Relaxed crystal structures

UPdSb (P63/mmc), relaxed in r2SCAN:
{"group": "P6_3/mmc", "cell": {"a": 4.626, "c": 7.67}, "sites": [["U", "2a", 0, 0, 0], ["Pd", "2c", "1/3", "2/3", 0.25], ["Sb", "2d", "1/3", "2/3", 0.75]]}
